Relaxed crystal structures

Na5(CN2)2(N3) (I4/mmm), relaxed in r2SCAN:
{"group": "I4/mmm", "cell": {"a": 7.162, "c": 7.085}, "sites": [["Na", "2a", 0, 0, 0], ["Na", "8f", 0.25, 0.25, 0.25], ["C", "4c", 0, 0.5, 0], ["N", "8i", 0.328, 0, 0], ["N", "2b", 0, 0, 0.5], ["N", "4e", 0, 0, 0.3347]]}

Na4Ca(CN2)3 (Im-3m), relaxed in r2SCAN:
{"group": "Im-3m", "cell": {"a": 7.188}, "sites": [["Ca", "2a", 0, 0, 0], ["Na", "8c", 0.25, 0.25, 0.25], ["C", "6b", 0, 0.5, 0.5], ["N", "12e", 0.3292, 0, 0]]}

Na3(CN2)(N3) (Pm-3m), relaxed in r2SCAN:
{"group": "Pm-3m", "cell": {"a": 7.151}, "sites": [["Na", "1a", 0, 0, 0], ["Na", "8g", 0.2419, 0.2419, 0.2419], ["C", "3d", 0.5, 0, 0], ["N", "6e", 0.3281, 0, 0], ["N", "3c", 0, 0.5, 0.5], ["N", "6f", 0.1646, 0.5, 0.5]]}

Na4Sr(CN2)3 (Im-3m), relaxed in r2SCAN:
{"group": "Im-3m", "cell": {"a": 7.409}, "sites": [["Sr", "2a", 0, 0, 0], ["Na", "8c", 0.25, 0.25, 0.25], ["C", "6b", 0, 0.5, 0.5], ["N", "12e", 0.3343, 0, 0]]}

KNa4(CN2)2(N3) (C2/m), relaxed in r2SCAN:
{"group": "C2/m", "cell": {"a": 10.665, "b": 9.741, "c": 6.156, "beta": 144.12}, "sites": [["Na", "2a", 0, 0, 0], ["K", "2d", 0, 0.5, 0.5], ["Na", "2c", 0, 0, 0.5], ["Na", "4f", 0.25, 0.25, 0.5], ["C", "4e", 0.25, 0.25, 0], ["N", "8j", 0.1352, 0.1804, 0.959], ["N", "2b", 0, 0.5, 0], ["N", "4i", 0.3232, 0, 0.6882]]}

Na3(CN2)(N3) (Cm), relaxed in r2SCAN:
{"group": "Cm", "cell": {"a": 13.738, "b": 3.558, "c": 8.069, "beta": 141.11}, "sites": [["Na", "2a", 0, 0, 0], ["Na", "2a", 0.9219, 0, 0.2151], ["Na", "2a", 0.1435, 0, 0.8212], ["C", "2a", 0.651, 0, 0.5262], ["N", "2a", 0.5764, 0, 0.2976], ["N", "2a", 0.7199, 0, 0.7522], ["N", "2a", 0.3816, 0, 0.4918], ["N", "2a", 0.31, 0, 0.2729], ["N", "2a", 0.4572, 0, 0.7128]]}

Na4Eu(CN2)3 (Im-3m), relaxed in r2SCAN:
{"group": "Im-3m", "cell": {"a": 7.367}, "sites": [["Eu", "2a", 0, 0, 0], ["Na", "8c", 0.25, 0.25, 0.25], ["C", "6b", 0, 0.5, 0.5], ["N", "12e", 0.3331, 0, 0]]}

Na9Sr(CN2)5(N3) (P4/mmm), relaxed in r2SCAN:
{"group": "P4/mmm", "cell": {"a": 7.31, "c": 7.335}, "sites": [["Sr", "1a", 0, 0, 0], ["Na", "1d", 0.5, 0.5, 0.5], ["Na", "8r", 0.2481, 0.2481, 0.2696], ["C", "2f", 0, 0.5, 0], ["C", "1b", 0, 0, 0.5], ["C", "2e", 0, 0.5, 0.5], ["N", "4l", 0.3325, 0, 0], ["N", "2g", 0, 0, 0.3333], ["N", "4o", 0.1689, 0.5, 0.5], ["N", "1c", 0.5, 0.5, 0], ["N", "2h", 0.5, 0.5, 0.1601]]}

Na8SrCa(CN2)6 (Pm-3m), relaxed in r2SCAN:
{"group": "Pm-3m", "cell": {"a": 7.303}, "sites": [["Sr", "1a", 0, 0, 0], ["Ca", "1b", 0.5, 0.5, 0.5], ["Na", "8g", 0.2506, 0.2506, 0.2506], ["C", "3d", 0.5, 0, 0], ["N", "6e", 0.3325, 0, 0], ["C", "3c", 0, 0.5, 0.5], ["N", "6f", 0.1687, 0.5, 0.5]]}

Na12Sr2Ca(CN2)9 (P-3m1), relaxed in r2SCAN:
{"group": "P-3m1", "cell": {"a": 10.371, "c": 6.35}, "sites": [["Ca", "1a", 0, 0, 0], ["Sr", "2d", "1/3", "2/3", 0.6577], ["Na", "1b", 0, 0, 0.5], ["Na", "2d", "1/3", "2/3", 0.1585], ["Na", "6i", 0.1647, 0.8353, 0.8319], ["Na", "3f", 0.5, 0, 0.5], ["C", "6i", 0.1637, 0.8363, 0.325], ["C", "3e", 0.5, 0, 0], ["N", "6i", 0.1075, 0.8925, 0.2151], ["N", "6i", 0.2199, 0.7801, 0.4352], ["N", "6i", 0.4451, 0.5549, 0.8851]]}

Na12Sr2Ca(CN2)9 (P-3m1), relaxed in r2SCAN:
{"group": "P-3m1", "cell": {"a": 10.125, "c": 6.383}, "sites": [["Ca", "1a", 0, 0, 0], ["Na", "2d", "1/3", "2/3", 0.6623], ["Na", "1b", 0, 0, 0.5], ["Sr", "2d", "1/3", "2/3", 0.1629], ["Na", "6i", 0.1686, 0.8314, 0.8122], ["Na", "3f", 0.5, 0, 0.5], ["C", "6i", 0.1656, 0.8344, 0.3307], ["C", "3e", 0.5, 0, 0], ["N", "6i", 0.1087, 0.8913, 0.2191], ["N", "6i", 0.2231, 0.7769, 0.4414], ["N", "6i", 0.444, 0.556, 0.8836]]}
